Relaxed structures: I4/mmm In(110) on Fm-3m ScSe(100)

5 cells of In(110) on 4 of ScSe(100), with [1-13] along [011]; the film is strained by +4.3% and +3.3% in the plane and −5.8% along its normal. The learned potential PET-MAD placed the film on the substrate, for up to three pairs of terminations. DFT then relaxed up to 6 Å on each side of the interface, with the rest of the substrate held and the rest of the film rigid, and the same atoms of each slab alone.

The interface (In25Sc20Se20), relaxed in r2SCAN+rVV10:
65
Lattice="7.7129 0 0 0 7.7129 0 0 0 35.84" pbc="T T F"
Se 1.926 1.918 6.536
Se 5.783 1.918 6.536
Se 1.926 5.774 6.536
Se 5.783 5.774 6.536
Sc 3.855 3.846 6.892
Sc 7.711 3.846 6.892
Sc 3.855 7.703 6.892
Sc 7.711 7.703 6.892
Sc 1.928 1.918 9.319
Sc 5.784 1.918 9.319
Sc 1.928 5.774 9.319
Sc 5.784 5.774 9.319
Se 3.854 3.847 9.459
Se 7.71 3.847 9.459
Se 3.854 7.703 9.459
Se 7.71 7.703 9.459
Sc 0 0 12.109
Sc 3.856 0 12.109
Se 1.928 1.928 12.109
Se 5.785 1.928 12.109
Sc 0 3.856 12.109
Sc 3.856 3.856 12.109
Se 1.928 5.785 12.109
Se 5.785 5.785 12.109
Sc 1.927 1.933 14.783
Sc 5.789 1.936 14.781
Se 0.004 3.859 14.834
Sc 1.93 5.78 14.786
Sc 5.796 5.786 14.788
Se 0.005 0.003 14.872
Se 3.86 0.002 14.881
Se 3.861 3.862 14.871
Se 1.972 1.943 17.456
Se 5.791 1.907 17.452
Se 1.924 5.815 17.472
Se 5.778 5.788 17.475
Sc 0.006 3.852 17.553
Sc 0.009 0.019 17.757
Sc 3.871 3.874 17.751
Sc 3.869 0.011 18.317
In 1.508 0.49 20.501
In 4.326 2.388 20.508
In 7.644 3.632 20.544
In 3.464 5.395 20.513
In 6.214 7.347 20.525
In 0.898 5.941 22.645
In 2.215 2.973 22.799
In 5.556 4.756 22.796
In 6.827 1.589 22.918
In 3.792 7.71 22.876
In 1.477 0.808 25.155
In 4.562 2.351 25.155
In 7.647 3.893 25.155
In 3.019 5.436 25.155
In 6.104 6.979 25.155
In 3.792 0.032 27.353
In 6.877 1.574 27.353
In 2.249 3.117 27.353
In 5.334 4.659 27.353
In 0.706 6.202 27.353
In 1.478 0.807 29.552
In 4.563 2.35 29.552
In 7.648 3.892 29.552
In 3.02 5.435 29.552
In 6.106 6.977 29.552

The strained slab of I4/mmm In(110) alone (In25), relaxed in r2SCAN+rVV10:
25
Lattice="7.7129 0 0 0 7.7129 0 0 0 22.4" pbc="T T F"
In 1.645 0.728 6.421
In 4.424 2.493 6.395
In 3.442 5.62 6.41
In 7.526 3.354 6.572
In 6.1 7.405 6.556
In 0.776 5.965 8.406
In 2.322 3.157 8.905
In 5.444 4.737 8.918
In 3.763 0.058 9.034
In 6.93 1.506 9.128
In 1.516 0.844 11.236
In 4.602 2.387 11.236
In 7.687 3.929 11.236
In 3.059 5.472 11.236
In 6.144 7.015 11.236
In 3.831 0.068 13.434
In 6.917 1.61 13.434
In 2.289 3.153 13.434
In 5.374 4.695 13.434
In 0.746 6.238 13.434
In 1.518 0.843 15.633
In 4.603 2.386 15.633
In 7.688 3.928 15.633
In 3.06 5.471 15.633
In 6.145 7.013 15.633
